Relaxed structures: R-3m Sr3V2O8(0001) on Fd-3m Si(110)

4 cells of Sr3V2O8(0001) on 5 of Si(110), with [1-210] along [001]; the film is strained by −0.6% and −2.6% in the plane and +1.3% along its normal. The learned potential PET-MAD placed the film on the substrate, for up to three pairs of terminations. DFT then relaxed up to 6 Å on each side of the interface, with the rest of the substrate held and the rest of the film rigid, and the same atoms of each slab alone.

The interface (10 H, 96 O, 120 Si, 36 Sr and 24 V atoms), relaxed in r2SCAN+rVV10:
286
Lattice="0 5.431 0 -19.2015 0 0 0 0 57.6" pbc="T T F"
H -19.193 2.223 6.874
H -15.353 2.223 6.874
H -11.513 2.223 6.874
H -7.673 2.223 6.874
H -3.832 2.223 6.874
H -17.27 4.58 6.874
H -13.43 4.58 6.874
H -9.589 4.58 6.874
H -5.749 4.58 6.874
H -1.909 4.58 6.874
Si -17.274 0.02 8.09
Si -13.434 0.02 8.09
Si -9.593 0.02 8.09
Si -5.753 0.02 8.09
Si -1.913 0.02 8.09
Si -19.193 1.355 8.091
Si -15.353 1.355 8.091
Si -11.513 1.355 8.091
Si -7.672 1.355 8.091
Si -3.832 1.355 8.091
Si -19.196 2.723 9.99
Si -15.355 2.723 9.99
Si -11.515 2.723 9.99
Si -7.675 2.723 9.99
Si -3.834 2.723 9.99
Si -17.275 4.077 9.989
Si -13.434 4.077 9.989
Si -9.594 4.077 9.989
Si -5.754 4.077 9.989
Si -1.913 4.077 9.989
Si -17.279 0.004 11.904
Si -13.439 0.004 11.904
Si -9.598 0.004 11.904
Si -5.758 0.004 11.904
Si -1.918 0.004 11.904
Si -19.198 1.359 11.903
Si -15.357 1.359 11.903
Si -11.517 1.359 11.903
Si -7.677 1.359 11.903
Si -3.836 1.359 11.903
Si -15.361 2.716 13.817
Si -11.521 2.716 13.817
Si -7.681 2.716 13.817
Si -3.84 2.716 13.817
Si 0 2.716 13.817
Si -17.281 4.073 13.817
Si -13.441 4.073 13.817
Si -9.601 4.073 13.817
Si -5.76 4.073 13.817
Si -1.92 4.073 13.817
Si -17.281 0 15.737
Si -13.441 0 15.737
Si -9.601 0 15.737
Si -5.76 0 15.737
Si -1.92 0 15.737
Si -15.361 1.358 15.737
Si -11.521 1.358 15.737
Si -7.681 1.358 15.737
Si -3.84 1.358 15.737
Si 0 1.358 15.737
Si -15.361 2.716 17.657
Si -11.521 2.716 17.657
Si -7.681 2.716 17.657
Si -3.84 2.716 17.657
Si 0 2.716 17.657
Si -17.281 4.073 17.657
Si -13.441 4.073 17.657
Si -9.601 4.073 17.657
Si -5.76 4.073 17.657
Si -1.92 4.073 17.657
Si -17.281 0 19.578
Si -13.441 0 19.578
Si -9.601 0 19.578
Si -5.76 0 19.578
Si -1.92 0 19.578
Si -15.361 1.358 19.578
Si -11.521 1.358 19.578
Si -7.681 1.358 19.578
Si -3.84 1.358 19.578
Si 0 1.358 19.578
Si -15.361 2.716 21.498
Si -11.521 2.716 21.498
Si -7.681 2.716 21.498
Si -3.84 2.716 21.498
Si 0 2.716 21.498
Si -17.281 4.073 21.498
Si -13.441 4.073 21.498
Si -9.601 4.073 21.498
Si -5.76 4.073 21.498
Si -1.92 4.073 21.498
Si -17.281 0 23.418
Si -13.441 0 23.418
Si -9.601 0 23.418
Si -5.76 0 23.418
Si -1.92 0 23.418
Si -15.361 1.358 23.418
Si -11.521 1.358 23.418
Si -7.681 1.358 23.418
Si -3.84 1.358 23.418
Si 0 1.358 23.418
Si -15.36 2.687 25.346
Si -11.535 2.721 25.342
Si -7.673 2.736 25.343
Si -17.27 4.058 25.347
Si -5.762 4.102 25.345
Si -1.931 4.066 25.34
Si -19.197 2.705 25.355
Si -3.859 2.717 25.357
Si -13.459 4.075 25.363
Si -9.601 4.087 25.356
Si -1.962 0.053 27.243
Si -9.552 0.102 27.257
Si -5.76 0.051 27.288
Si -19.154 1.264 27.256
Si -15.348 1.31 27.291
Si -11.565 1.309 27.25
Si -7.645 1.481 27.324
Si -3.846 1.455 27.348
Si -17.244 5.321 27.324
Si -13.441 5.32 27.37
Si -11.777 3.137 28.665
Si -2.155 3.678 28.679
Si -19.174 2.963 28.823
Si -15.408 3.113 28.759
Si -5.82 3.698 28.778
Si -9.578 3.817 28.803
Si -3.976 2.467 29.52
Si -7.729 2.557 29.471
Si -17.322 4.232 29.46
Si -13.587 4.339 29.57
Sr -7.258 0.599 32.122
Sr -16.868 0.664 32.157
Sr -11.602 3.308 32.188
Sr -2.073 3.472 32.21
O -14.593 5.203 32.341
O -4.972 5.21 32.346
O -11.899 0.47 32.519
O -19.119 2.092 32.458
O -9.364 4.615 32.456
O -2.303 0.513 32.569
O -16.652 3.213 32.628
O -7.032 3.171 32.608
O -9.469 1.918 32.796
O -13.804 2.409 32.809
O -4.232 2.437 32.841
O -18.952 4.788 32.801
V -13.463 0.773 33.131
V -3.879 0.803 33.156
V -8.597 3.305 33.247
V -18.231 3.314 33.253
O -16.634 0.405 34.477
O -7.02 0.599 34.458
O -2.008 3.222 34.515
O -11.602 3.484 34.503
Sr -15.037 3.666 34.61
Sr -5.481 3.677 34.63
Sr -10.307 0.429 34.67
Sr -0.715 0.803 34.679
O -13.479 0.444 34.823
O -3.9 0.426 34.838
O -18.253 3.015 34.927
O -8.575 3.585 34.924
V -16.659 0.682 36.161
V -7.061 0.737 36.156
V -11.822 3.34 36.181
V -2.228 3.386 36.189
O -8.67 0.722 36.729
O -11.111 1.899 36.725
O -15.902 2.124 36.654
O -6.318 2.17 36.68
O -13.454 3.348 36.68
O -3.863 3.345 36.685
O -1.491 4.812 36.742
O -18.26 0.607 36.753
O -15.795 4.821 36.842
O -6.208 4.858 36.826
O -1.433 2.052 36.867
O -11.006 4.66 36.863
Sr -13.449 0.679 37.32
Sr -3.848 0.679 37.32
Sr -18.249 3.394 37.32
Sr -8.648 3.394 37.32
Sr -10.244 0.669 38.787
Sr -0.643 0.669 38.787
Sr -15.044 3.384 38.787
Sr -5.444 3.384 38.787
O -15.045 0.689 39.38
O -5.445 0.689 39.38
O -17.427 2.04 39.367
O -12.658 2.014 39.373
O -7.826 2.04 39.367
O -3.057 2.014 39.373
O -10.245 3.404 39.38
O -0.644 3.404 39.38
O -17.458 4.729 39.373
O -7.857 4.729 39.373
O -12.627 4.755 39.367
O -3.026 4.755 39.367
V -16.644 0.666 39.985
V -7.043 0.666 39.985
V -11.844 3.381 39.985
V -2.243 3.381 39.985
O -10.225 0.681 41.211
O -0.624 0.681 41.211
O -15.025 3.397 41.211
O -5.424 3.397 41.211
Sr -13.447 0.674 41.451
Sr -3.847 0.674 41.451
Sr -18.248 3.389 41.451
Sr -8.647 3.389 41.451
O -16.666 0.664 41.691
O -7.065 0.664 41.691
O -11.866 3.38 41.691
O -2.265 3.38 41.691
V -10.248 0.68 42.917
V -0.647 0.68 42.917
V -15.048 3.395 42.917
V -5.447 3.395 42.917
O -11.846 0.649 43.52
O -2.246 0.649 43.52
O -19.036 2.048 43.529
O -14.263 2.023 43.536
O -9.435 2.048 43.529
O -4.662 2.023 43.536
O -16.647 3.365 43.52
O -7.046 3.365 43.52
O -19.064 4.739 43.536
O -9.463 4.739 43.536
O -14.236 4.764 43.529
O -4.635 4.764 43.529
Sr -16.649 0.679 44.116
Sr -7.048 0.679 44.116
Sr -11.848 3.394 44.116
Sr -2.248 3.394 44.116
Sr -13.444 0.669 45.583
Sr -3.844 0.669 45.583
Sr -18.245 3.384 45.583
Sr -8.644 3.384 45.583
O -18.275 0.672 46.084
O -8.674 0.672 46.084
O -15.872 2.022 46.139
O -6.271 2.022 46.139
O -13.475 3.388 46.084
O -3.874 3.388 46.084
O -11.071 4.738 46.139
O -1.47 4.738 46.139
O -11.049 2.075 46.219
O -1.448 2.075 46.219
O -15.85 4.79 46.219
O -6.249 4.79 46.219
V -10.25 0.666 46.733
V -0.649 0.666 46.733
V -15.05 3.382 46.733
V -5.45 3.382 46.733
O -13.169 0.624 48.005
O -3.569 0.624 48.005
O -17.97 3.34 48.005
O -8.369 3.34 48.005
Sr -16.833 0.743 48.269
Sr -7.232 0.743 48.269
Sr -12.033 3.458 48.269
Sr -2.432 3.458 48.269
O -10.08 0.562 48.424
O -0.48 0.562 48.424
O -14.881 3.277 48.424
O -5.28 3.277 48.424
V -13.465 0.687 49.691
V -3.864 0.687 49.691
V -18.265 3.402 49.691
V -8.665 3.402 49.691
O -15.098 0.424 50.1
O -5.497 0.424 50.1
O -10.297 3.14 50.1
O -0.697 3.14 50.1
O -17.327 2.189 50.417
O -12.953 2.163 50.352
O -7.726 2.189 50.417
O -3.353 2.163 50.352
O -17.754 4.878 50.352
O -12.527 4.905 50.417
O -8.153 4.878 50.352
O -2.926 4.905 50.417
Sr -10.311 0.7 50.72
Sr -0.71 0.7 50.72
Sr -15.111 3.416 50.72
Sr -5.511 3.416 50.72

The strained slab of R-3m Sr3V2O8(0001) alone (96 O, 36 Sr and 24 V atoms), relaxed in r2SCAN+rVV10:
156
Lattice="0 5.431 0 -19.2015 0 0 0 0 32" pbc="T T F"
Sr -12.084 3.341 6.721
Sr -2.482 3.341 6.721
Sr -16.456 0.626 6.766
Sr -6.854 0.627 6.765
O -9.839 2.498 6.997
O -0.237 2.496 6.996
O -16.74 3.17 7.043
O -7.14 3.17 7.042
O -11.871 0.448 7.103
O -2.27 0.449 7.102
O -14.18 1.943 7.103
O -4.579 1.945 7.105
O -14.303 4.659 7.334
O -4.702 4.66 7.332
O -18.596 5.126 7.482
O -8.995 5.128 7.481
V -18.272 3.476 7.742
V -8.671 3.478 7.742
V -13.408 0.596 7.811
V -3.807 0.596 7.811
O -11.783 3.341 9.03
O -2.181 3.339 9.03
O -16.299 0.713 9.069
O -6.697 0.713 9.069
Sr -10.341 0.945 9.188
Sr -0.74 0.943 9.189
Sr -15.173 3.196 9.235
Sr -5.573 3.199 9.235
O -18.175 3.097 9.419
O -8.573 3.099 9.419
O -13.258 0.802 9.491
O -3.656 0.798 9.492
V -16.624 0.626 10.738
V -7.023 0.627 10.738
V -11.866 3.449 10.73
V -2.265 3.448 10.73
O -18.269 0.605 11.199
O -8.668 0.604 11.198
O -13.482 3.417 11.282
O -3.882 3.416 11.282
O -15.904 4.641 11.331
O -6.301 4.645 11.333
O -11.12 4.868 11.284
O -1.518 4.866 11.284
O -15.84 1.963 11.425
O -6.242 1.967 11.424
O -11.011 2.135 11.389
O -1.411 2.134 11.389
Sr -13.455 0.679 11.889
Sr -3.855 0.679 11.889
Sr -18.256 3.394 11.889
Sr -8.655 3.394 11.889
Sr -10.251 0.668 13.356
Sr -0.65 0.668 13.356
Sr -15.051 3.384 13.356
Sr -5.45 3.384 13.356
O -15.052 0.689 13.95
O -5.451 0.689 13.95
O -17.434 2.04 13.936
O -12.665 2.014 13.942
O -7.833 2.04 13.936
O -3.064 2.014 13.942
O -10.252 3.404 13.95
O -0.651 3.404 13.95
O -17.465 4.729 13.942
O -7.864 4.729 13.942
O -12.633 4.755 13.936
O -3.033 4.755 13.936
V -16.651 0.666 14.554
V -7.05 0.666 14.554
V -11.851 3.381 14.554
V -2.25 3.381 14.554
O -10.231 0.681 15.78
O -0.631 0.681 15.78
O -15.032 3.397 15.78
O -5.431 3.397 15.78
Sr -13.454 0.674 16.02
Sr -3.853 0.674 16.02
Sr -18.255 3.389 16.02
Sr -8.654 3.389 16.02
O -16.673 0.664 16.26
O -7.072 0.664 16.26
O -11.872 3.379 16.26
O -2.272 3.379 16.26
V -10.255 0.68 17.486
V -0.654 0.68 17.486
V -15.055 3.395 17.486
V -5.454 3.395 17.486
O -11.853 0.649 18.089
O -2.252 0.649 18.089
O -19.043 2.048 18.098
O -14.27 2.023 18.105
O -9.442 2.048 18.098
O -4.669 2.023 18.105
O -16.654 3.365 18.089
O -7.053 3.365 18.089
O -19.07 4.739 18.105
O -9.47 4.739 18.105
O -14.242 4.764 18.098
O -4.642 4.764 18.098
Sr -16.655 0.679 18.685
Sr -7.055 0.679 18.685
Sr -11.855 3.394 18.685
Sr -2.254 3.394 18.685
Sr -13.451 0.668 20.152
Sr -3.85 0.668 20.152
Sr -18.251 3.384 20.152
Sr -8.65 3.384 20.152
O -18.282 0.672 20.653
O -8.681 0.672 20.653
O -15.878 2.022 20.708
O -6.278 2.022 20.708
O -13.481 3.388 20.653
O -3.88 3.388 20.653
O -11.078 4.738 20.708
O -1.477 4.738 20.708
O -11.056 2.075 20.788
O -1.455 2.075 20.788
O -15.856 4.79 20.788
O -6.255 4.79 20.788
V -10.257 0.666 21.302
V -0.656 0.666 21.302
V -15.057 3.382 21.302
V -5.456 3.382 21.302
O -13.176 0.624 22.574
O -3.575 0.624 22.574
O -17.977 3.34 22.574
O -8.376 3.34 22.574
Sr -16.84 0.742 22.838
Sr -7.239 0.742 22.838
Sr -12.039 3.458 22.838
Sr -2.439 3.458 22.838
O -10.087 0.562 22.993
O -0.486 0.562 22.993
O -14.887 3.277 22.993
O -5.287 3.277 22.993
V -13.472 0.687 24.26
V -3.871 0.687 24.26
V -18.272 3.402 24.26
V -8.671 3.402 24.26
O -15.104 0.424 24.669
O -5.504 0.424 24.669
O -10.304 3.14 24.669
O -0.703 3.14 24.669
O -12.96 2.162 24.921
O -3.359 2.162 24.921
O -17.76 4.878 24.921
O -8.16 4.878 24.921
O -17.334 2.189 24.986
O -7.733 2.189 24.986
O -12.534 4.905 24.986
O -2.933 4.905 24.986
Sr -10.318 0.7 25.289
Sr -0.717 0.7 25.289
Sr -15.118 3.415 25.289
Sr -5.517 3.415 25.289
